Relaxed structures from a DFT study of the Σ5 (001) twist grain boundary in bcc Fe

They can include metastable forms and reference structures, such as a clean host or a free molecule. Learned potentials proposed many of the starting structures, and made any amorphous part.

One form of the boundary (Fe97, net moment 262.1 μB), relaxed in r2SCAN:
97
Lattice="4.5323 -4.5323 -0.0067 4.5323 4.5323 0.0016 -1.7813 2.6951 28.4918" pbc="T T T"
Fe 4.532 0 0
Fe 1.811 0.897 0.009
Fe 5.439 2.724 0.016
Fe 5.44 -1.814 1.422
Fe 2.727 -0.912 1.434
Fe 6.348 0.911 1.434
Fe 3.622 1.815 1.431
Fe 4.528 4.529 1.437
Fe 3.633 -2.714 2.839
Fe 7.246 -0.915 2.838
Fe 4.532 0.041 2.869
Fe 1.814 0.86 2.872
Fe 5.439 2.719 2.898
Fe 5.442 -1.816 4.2
Fe 2.771 -0.967 4.317
Fe 3.58 1.867 4.313
Fe 6.461 0.86 4.368
Fe 4.415 4.579 4.374
Fe 5.441 2.718 5.649
Fe 4.535 0.075 5.695
Fe 1.819 0.828 5.696
Fe 4.111 -2.32 6.166
Fe 6.777 -1.307 6.156
Fe 6.563 0.995 6.974
Fe 4.327 4.442 6.978
Fe 2.315 -0.955 7.482
Fe 4.037 1.857 7.48
Fe 4.902 -0.664 7.984
Fe 1.454 1.571 7.986
Fe 3.685 -2.745 8.798
Fe 2.672 3.651 8.796
Fe 3.179 0.451 9.311
Fe 5.821 1.362 9.263
Fe 5.067 4.077 9.267
Fe 2.327 -1.409 10.648
Fe 5.039 -0.571 10.588
Fe 1.32 1.473 10.592
Fe 4.028 2.313 10.646
Fe 7.709 0.452 10.76
Fe 4.079 -2.272 12.122
Fe 3.179 0.452 12.065
Fe 5.853 1.363 12.088
Fe 2.281 3.176 12.12
Fe 5.035 4.079 12.09
Fe 2.271 -1.365 13.53
Fe 4.993 -0.454 13.517
Fe 1.376 1.364 13.526
Fe 4.085 2.272 13.537
Fe 3.174 4.985 13.53
Fe 4.093 -2.264 14.959
Fe 3.183 0.45 14.951
Fe 5.891 1.357 14.962
Fe 2.274 3.176 14.971
Fe 4.996 4.087 14.958
Fe 2.233 -1.357 16.398
Fe 4.987 -0.454 16.369
Fe 1.415 1.359 16.4
Fe 4.089 2.269 16.424
Fe 3.188 4.994 16.366
Fe -0.441 2.269 17.728
Fe 3.24 0.409 17.843
Fe 4.94 4.131 17.841
Fe 5.947 1.248 17.896
Fe 2.228 3.292 17.9
Fe 2.2 -1.355 19.221
Fe 1.447 1.359 19.225
Fe 4.089 2.27 19.178
Fe 4.595 -0.93 19.693
Fe 3.583 5.467 19.69
Fe 5.813 1.151 20.502
Fe 2.365 3.386 20.504
Fe 3.23 0.864 21.009
Fe 4.952 3.676 21.007
Fe 2.941 -1.721 21.51
Fe 0.704 1.727 21.514
Fe 5.022 -0.504 22.326
Fe 3.156 5.041 22.322
Fe 1.827 0.003 22.839
Fe 5.449 1.893 22.792
Fe 2.733 2.646 22.793
Fe 2.852 -1.857 24.115
Fe 0.806 1.862 24.12
Fe 3.687 0.854 24.176
Fe 4.497 3.689 24.172
Fe 1.826 4.537 24.289
Fe 1.828 0.002 25.591
Fe 5.453 1.861 25.616
Fe 2.735 2.68 25.619
Fe 3.635 5.435 25.65
Fe 0.021 3.636 25.651
Fe 2.739 -1.808 27.051
Fe 3.646 0.907 27.057
Fe 0.92 1.811 27.054
Fe 4.541 3.633 27.054
Fe 1.828 4.535 27.066
Fe 1.829 -0.003 28.472
Fe 5.456 1.825 28.479

One form of the boundary (Fe92, net moment 248.7 μB), relaxed in r2SCAN:
92
Lattice="4.5323 -4.5323 -0.0068 4.5323 4.5323 0.0029 -0.9064 2.6907 27.0561" pbc="T T T"
Fe 4.532 -2.266 0.698
Fe 1.817 -1.357 0.723
Fe 8.157 -0.453 0.718
Fe 5.439 0.453 0.717
Fe 2.715 1.357 0.723
Fe 6.338 -1.366 2.121
Fe 7.257 1.367 2.121
Fe 3.627 -0.412 2.156
Fe 0.904 0.413 2.155
Fe 4.532 2.266 2.179
Fe 4.531 -2.265 3.484
Fe 1.859 -1.416 3.599
Fe 2.67 1.418 3.599
Fe 8.043 -0.406 3.651
Fe 5.552 0.406 3.653
Fe 4.531 2.267 4.932
Fe 3.621 -0.375 4.98
Fe 0.907 0.377 4.98
Fe 3.197 -2.771 5.445
Fe 5.861 -1.759 5.449
Fe 5.647 0.544 6.259
Fe 3.411 3.99 6.257
Fe 3.125 1.409 6.765
Fe 5.934 3.126 6.765
Fe 3.986 -1.117 7.27
Fe 0.539 1.118 7.268
Fe 6.288 -1.333 8.08
Fe 7.301 1.334 8.079
Fe 4.906 0.91 8.549
Fe 4.152 3.624 8.547
Fe 2.261 0.002 8.594
Fe 4.12 -1.019 9.876
Fe 0.402 1.024 9.872
Fe 3.113 1.863 9.93
Fe 5.944 2.674 9.929
Fe 6.796 0.002 10.043
Fe 2.261 0.002 11.348
Fe 4.938 0.908 11.374
Fe 7.692 1.811 11.402
Fe 1.361 2.726 11.405
Fe 4.12 3.623 11.371
Fe 4.065 -0.909 12.808
Fe 6.799 0.001 12.812
Fe 0.447 0.909 12.8
Fe 3.169 1.819 12.812
Fe 5.888 2.715 12.82
Fe 2.258 0.005 14.233
Fe 4.977 0.9 14.24
Fe 1.347 2.719 14.241
Fe 4.082 3.629 14.244
Fe 7.699 1.811 14.252
Fe 6.786 -0.006 15.647
Fe 4.027 -0.904 15.682
Fe 0.455 0.909 15.651
Fe 3.208 1.811 15.679
Fe 5.886 2.718 15.705
Fe 1.351 2.718 17.01
Fe 2.203 0.046 17.124
Fe 5.034 0.857 17.122
Fe 7.745 1.696 17.181
Fe 4.026 3.738 17.177
Fe 3.995 -0.905 18.506
Fe 3.241 1.809 18.504
Fe 5.885 2.717 18.459
Fe 0.845 1.386 18.974
Fe 1.859 4.052 18.972
Fe 7.608 1.602 19.785
Fe 4.161 3.837 19.783
Fe 2.213 -0.407 20.288
Fe 5.022 1.311 20.288
Fe 4.736 -1.27 20.796
Fe 2.5 2.176 20.794
Fe 2.286 4.479 21.604
Fe 4.95 5.491 21.608
Fe 3.616 0.453 22.121
Fe 7.239 2.343 22.073
Fe 4.526 3.095 22.072
Fe 2.594 2.314 23.4
Fe 0.103 3.126 23.402
Fe 5.477 1.301 23.454
Fe 6.287 4.136 23.454
Fe 3.616 4.985 23.569
Fe 3.615 0.454 24.874
Fe 0.89 1.353 24.932
Fe 7.242 2.307 24.897
Fe 4.52 3.131 24.897
Fe 1.809 4.086 24.932
Fe 5.431 1.362 26.33
Fe 2.707 2.266 26.335
Fe -0.011 3.173 26.335
Fe 6.33 4.077 26.33
Fe 3.615 4.986 26.355

One form of the boundary (Fe186, net moment 502.5 μB), relaxed in r2SCAN:
186
Lattice="4.5323 4.5323 -0.0006 -9.0647 9.0647 0.0001 -0.2935 0.2786 27.2598" pbc="T T T"
Fe -0.917 1.804 0.003
Fe 2.728 3.609 0.001
Fe -0.02 4.513 0.001
Fe -2.741 5.44 0
Fe 0.885 7.228 0.012
Fe -1.793 8.155 0
Fe -4.515 9.082 -0.001
Fe -7.263 9.987 -0.001
Fe -3.617 11.792 -0.003
Fe 0.882 2.736 1.41
Fe -1.869 3.605 1.446
Fe -0.912 6.308 1.413
Fe -3.619 7.251 1.397
Fe -6.356 8.19 1.416
Fe -2.635 9.978 1.42
Fe -5.432 10.9 1.432
Fe 1.848 5.413 1.455
Fe -0.005 9.056 1.454
Fe -4.545 13.596 1.462
Fe -4.458 9.093 2.727
Fe -0.031 4.515 2.797
Fe -0.874 1.85 2.931
Fe -2.703 5.516 2.936
Fe -5.354 6.415 2.882
Fe 0.842 7.194 2.879
Fe -1.849 7.963 2.931
Fe -7.293 10.136 2.9
Fe -3.596 11.761 2.852
Fe 2.675 3.52 2.985
Fe -6.276 8.409 4.095
Fe -0.03 9.041 4.22
Fe -2.584 9.831 4.154
Fe -1.949 3.624 4.305
Fe 1.816 5.444 4.285
Fe -4.546 13.556 4.275
Fe -5.096 10.576 4.643
Fe -0.59 5.895 4.738
Fe 0.434 3.23 4.796
Fe -4.073 7.746 4.773
Fe -3.048 11.7 5.449
Fe -2.883 5.669 5.573
Fe -1.777 7.951 5.602
Fe -7.382 10.227 5.611
Fe 2.685 3.491 5.654
Fe -1.06 1.547 6.059
Fe -5.395 5.889 6.136
Fe 0.776 7.708 6.094
Fe -3.447 9.623 6.542
Fe -1.267 4.051 6.628
Fe 1.01 5.157 6.591
Fe -5.766 8.616 6.598
Fe -4.315 12.969 6.758
Fe 0.811 2.859 7.417
Fe -3.695 7.37 7.395
Fe -1.043 6.348 7.453
Fe -5.432 10.912 7.56
Fe -3.316 4.985 7.889
Fe -1.491 8.757 7.908
Fe -2.461 11.46 7.923
Fe 2.094 6.906 7.979
Fe 2.88 4.358 8.051
Fe -7.595 9.725 8.113
Fe -3.428 9.606 9.203
Fe -0.53 1.59 9.318
Fe -1.433 4.234 9.27
Fe 0.998 5.081 9.262
Fe -5.085 6.071 9.255
Fe 0.253 7.78 9.32
Fe -5.868 8.707 9.3
Fe -2.417 6.908 9.396
Fe -4.259 12.408 9.351
Fe 2.139 2.485 9.478
Fe 2.104 6.93 10.745
Fe -1.516 8.786 10.738
Fe -2.411 11.449 10.716
Fe 0.295 3.316 10.819
Fe 3.018 4.302 10.789
Fe -3.335 5.078 10.751
Fe -0.636 6.034 10.802
Fe -4.195 7.813 10.785
Fe -7.831 9.649 10.785
Fe -5.115 10.568 10.767
Fe -0.598 1.515 12.222
Fe 2.127 2.413 12.217
Fe -1.525 4.21 12.205
Fe 1.194 5.143 12.208
Fe -5.129 6.021 12.185
Fe -2.414 6.928 12.209
Fe 0.293 7.841 12.2
Fe -6.024 8.736 12.178
Fe -3.314 9.657 12.178
Fe -4.224 12.374 12.189
Fe 0.298 3.329 13.645
Fe 3.015 4.232 13.632
Fe -3.323 5.115 13.636
Fe -0.61 6.026 13.641
Fe -6.938 6.931 13.614
Fe 2.11 6.943 13.646
Fe -4.218 7.847 13.618
Fe -1.505 8.758 13.623
Fe -7.843 9.642 13.628
Fe -5.126 10.545 13.614
Fe -6.955 11.461 15.043
Fe -4.23 12.359 15.038
Fe -0.604 1.5 15.07
Fe -1.514 4.217 15.082
Fe 1.196 5.138 15.082
Fe -5.121 6.033 15.06
Fe -2.414 6.946 15.05
Fe 0.301 7.853 15.074
Fe -6.022 8.73 15.052
Fe -3.303 9.663 15.055
Fe -5.123 10.558 16.441
Fe -2.417 2.424 16.543
Fe 0.287 3.306 16.493
Fe 3.004 4.225 16.475
Fe -3.312 5.088 16.522
Fe -0.633 6.061 16.475
Fe -6.931 6.944 16.515
Fe -4.192 7.84 16.458
Fe -1.492 8.796 16.509
Fe -7.845 9.571 16.471
Fe -6.967 11.389 17.782
Fe -0.569 1.466 17.909
Fe -5.081 6.094 17.94
Fe -2.411 6.966 17.864
Fe -4.298 12.284 17.942
Fe 1.04 5.167 17.959
Fe 0.257 7.803 18.005
Fe -5.826 8.792 17.998
Fe -3.394 9.64 17.99
Fe -1.4 4.268 18.057
Fe 2.767 4.149 19.147
Fe -7.707 9.516 19.208
Fe -2.367 2.414 19.337
Fe -6.922 6.968 19.28
Fe -3.337 5.117 19.352
Fe -1.511 8.889 19.371
Fe 0.604 2.962 19.7
Fe -3.785 7.526 19.807
Fe -5.639 11.015 19.843
Fe -1.133 6.504 19.864
Fe -0.513 0.905 20.502
Fe -3.561 9.823 20.632
Fe -1.38 4.25 20.717
Fe 0.938 5.258 20.662
Fe -5.838 8.717 20.669
Fe 0.567 7.985 21.124
Fe -5.604 6.166 21.166
Fe -3.768 12.327 21.201
Fe 2.554 3.646 21.649
Fe -7.513 10.383 21.606
Fe -3.05 5.922 21.658
Fe -1.945 8.204 21.687
Fe -1.78 2.174 21.811
Fe -0.755 6.128 22.487
Fe -4.238 7.979 22.521
Fe -5.262 10.643 22.464
Fe 0.268 3.298 22.617
Fe -0.282 0.318 22.984
Fe -4.798 4.833 23.039
Fe -6.643 8.43 22.975
Fe -2.879 10.25 22.955
Fe -2.244 4.043 23.106
Fe 1.448 5.465 23.164
Fe -2.979 5.911 24.329
Fe -2.125 8.358 24.324
Fe -7.503 10.354 24.274
Fe -3.954 12.024 24.329
Fe -1.232 2.113 24.408
Fe 2.465 3.738 24.36
Fe -5.67 6.679 24.381
Fe 0.526 7.459 24.378
Fe -0.37 4.78 24.533
Fe -4.797 9.359 24.463
Fe -0.282 0.278 25.798
Fe 0.604 2.974 25.828
Fe -2.193 3.896 25.84
Fe -4.823 4.818 25.806
Fe 1.528 5.684 25.844
Fe -3.916 7.565 25.847
Fe -6.676 8.46 25.805
Fe -2.958 10.269 25.814
Fe -5.71 11.137 25.849
Fe -1.209 6.622 25.862
Fe -5.713 6.646 27.247

One form of the boundary (Fe196, net moment 529.1 μB), relaxed in r2SCAN:
196
Lattice="4.5323 4.5323 0.0033 -9.0647 9.0647 0.0001 -0.2141 0.5078 28.736" pbc="T T T"
Fe 0 0 0
Fe -4.532 4.532 0
Fe -3.61 7.268 0.002
Fe -6.32 8.166 0.014
Fe -2.677 9.993 0.011
Fe -5.411 10.907 0.016
Fe -0.922 1.836 1.435
Fe 2.658 3.628 1.428
Fe -0.005 4.47 1.437
Fe -2.728 5.429 1.428
Fe 0.882 7.235 1.414
Fe -1.794 8.162 1.433
Fe -7.251 9.966 1.4
Fe -3.583 11.781 1.432
Fe -5.421 6.396 1.471
Fe -4.511 9.064 1.457
Fe -4.532 13.581 2.744
Fe 1.751 5.47 2.839
Fe -3.575 7.257 2.842
Fe 0.001 9.053 2.847
Fe -5.461 10.87 2.81
Fe -1.858 3.618 2.878
Fe -0.912 6.266 2.866
Fe -2.657 10.029 2.891
Fe 0.974 2.579 3.034
Fe -6.418 8.284 3.059
Fe 2.793 3.823 4.24
Fe -1.772 8.074 4.233
Fe -0.984 1.794 4.333
Fe -0.013 4.443 4.304
Fe 0.823 7.273 4.329
Fe -4.367 9.064 4.306
Fe -2.81 5.429 4.4
Fe -5.197 6.361 4.381
Fe -3.798 11.66 4.448
Fe -8.154 9.567 4.875
Fe -6.109 10.677 5.134
Fe -2.425 9.986 5.616
Fe -1.863 3.548 5.711
Fe -6.194 8.148 5.738
Fe 1.689 5.476 5.772
Fe -0.933 6.174 5.77
Fe 1.155 3.014 6.111
Fe -3.246 7.614 6.218
Fe -0.45 8.528 6.252
Fe -5.124 12.853 6.395
Fe -4.468 10.092 6.663
Fe -0.781 1.692 7.013
Fe -2.94 5.266 7.059
Fe -5.196 6.274 7.099
Fe -7.499 9.756 7.162
Fe -0.524 4.299 7.581
Fe 1.296 7.213 7.596
Fe -3.073 11.839 7.719
Fe 2.062 4.608 8.028
Fe -2.448 9.229 8
Fe -1.318 6.903 8.075
Fe -5.283 8.464 8.066
Fe -5.949 11.355 8.103
Fe 0.821 2.555 8.887
Fe -0.111 8.949 8.869
Fe -4.734 13.458 8.932
Fe -3.537 7.049 9.023
Fe -1.538 2.091 9.349
Fe -2.256 4.802 9.362
Fe 0.371 5.715 9.379
Fe -4.178 10.252 9.403
Fe -6.025 6.558 9.467
Fe -6.92 9.392 9.506
Fe 2.201 4.701 10.694
Fe -1.457 6.683 10.726
Fe 1.194 7.565 10.741
Fe -2.319 9.158 10.672
Fe -6.027 11.281 10.73
Fe -0.491 3.857 10.758
Fe -5.05 8.382 10.794
Fe -3.333 12.084 10.779
Fe 0.322 1.216 10.888
Fe -4.169 5.655 10.896
Fe -1.516 2.09 12.217
Fe 1.249 2.996 12.248
Fe -2.316 4.774 12.215
Fe 0.365 5.702 12.198
Fe -6.035 6.586 12.211
Fe -3.27 7.489 12.224
Fe -6.874 9.334 12.22
Fe -4.174 10.228 12.179
Fe -5.088 12.976 12.244
Fe -0.549 8.411 12.254
Fe -1.46 6.6 13.649
Fe -5.084 8.409 13.643
Fe -2.38 9.31 13.639
Fe -5.994 11.145 13.635
Fe -3.275 12.043 13.644
Fe 0.35 1.177 13.657
Fe -0.55 3.887 13.673
Fe 2.157 4.795 13.662
Fe -4.169 5.694 13.652
Fe 1.26 7.521 13.669
Fe -1.461 2.072 15.091
Fe 1.258 2.971 15.101
Fe -2.356 4.806 15.097
Fe 0.348 5.707 15.093
Fe -5.996 6.595 15.067
Fe -3.276 7.515 15.087
Fe -0.567 8.422 15.084
Fe -6.893 9.321 15.074
Fe -4.186 10.228 15.062
Fe -5.086 12.939 15.079
Fe 0.352 1.139 16.492
Fe 2.138 4.782 16.516
Fe -4.187 5.705 16.482
Fe -1.466 6.626 16.512
Fe 1.299 7.529 16.524
Fe -5.101 8.414 16.538
Fe -2.42 9.342 16.521
Fe -5.985 11.12 16.488
Fe -3.22 12.025 16.519
Fe -0.562 3.888 16.557
Fe -0.567 8.461 17.839
Fe -5.058 12.9 17.848
Fe 0.314 5.734 17.942
Fe -1.403 2.031 17.956
Fe 1.291 2.835 18.006
Fe -5.93 6.55 17.995
Fe -3.279 7.432 18.01
Fe -6.937 9.415 18.042
Fe -4.245 10.259 17.978
Fe -2.417 4.958 18.064
Fe 2.184 4.724 19.23
Fe -0.558 3.863 19.333
Fe 1.29 7.558 19.269
Fe -5.107 8.401 19.357
Fe -2.48 9.313 19.374
Fe -3.198 12.024 19.387
Fe -1.199 7.067 19.713
Fe -0.002 0.657 19.804
Fe -5.557 11.56 19.849
Fe -4.625 5.167 19.867
Fe 1.213 2.761 20.633
Fe -2.288 4.887 20.736
Fe 0.547 5.651 20.67
Fe -3.418 7.213 20.661
Fe -6.798 9.508 20.708
Fe -1.663 2.277 21.017
Fe -6.032 6.902 21.14
Fe -4.212 9.816 21.155
Fe 2.763 4.359 21.574
Fe 0.46 7.842 21.637
Fe -1.796 8.849 21.677
Fe -3.955 12.424 21.723
Fe -0.267 4.023 22.073
Fe 0.388 1.262 22.341
Fe -4.286 5.587 22.484
Fe -1.49 6.502 22.518
Fe -5.891 11.102 22.624
Fe 1.458 5.967 22.998
Fe -3.803 7.941 22.965
Fe -6.425 8.64 22.964
Fe -2.873 10.568 23.025
Fe -2.311 4.13 23.12
Fe 1.373 3.438 23.602
Fe 3.418 4.548 23.861
Fe -0.938 2.455 24.288
Fe -1.926 8.687 24.336
Fe -0.369 5.052 24.43
Fe -5.559 6.842 24.407
Fe 0.461 7.755 24.355
Fe -4.723 9.673 24.432
Fe -3.752 12.321 24.403
Fe -2.964 6.041 24.503
Fe -7.529 10.293 24.495
Fe 1.682 5.831 25.677
Fe -5.71 11.537 25.702
Fe -2.079 4.086 25.845
Fe 0.725 3.246 25.925
Fe -4.737 5.062 25.889
Fe -1.161 6.859 25.894
Fe -3.824 7.849 25.87
Fe -6.487 8.646 25.897
Fe -2.878 10.498 25.858
Fe -0.204 0.534 25.992
Fe -1.153 2.335 27.304
Fe 2.515 4.149 27.335
Fe -0.225 5.051 27.279
Fe -2.942 5.954 27.303
Fe -5.618 6.881 27.322
Fe 0.685 7.719 27.265
Fe -2.008 8.686 27.307
Fe -4.731 9.646 27.299
Fe -7.394 10.488 27.308
Fe -3.814 12.279 27.301
Fe 0.675 3.208 28.72
Fe -2.059 4.122 28.725
Fe 1.584 5.95 28.722
Fe -1.126 6.847 28.734

The cleaved cell (Fe10, net moment 27.5 μB), relaxed in r2SCAN:
10
Lattice="2.7194 -0.9065 0 0.9065 2.7194 0 0 0 27.3325" pbc="T T F"
Fe 1.818 0.909 7.278
Fe 0.005 0.003 8.622
Fe 1.818 0.909 10.079
Fe 0.005 0.003 11.516
Fe 1.818 0.909 12.95
Fe 0.005 0.003 14.382
Fe 1.818 0.909 15.817
Fe 0.005 0.003 17.253
Fe 1.818 0.909 18.711
Fe 0.005 0.003 20.054
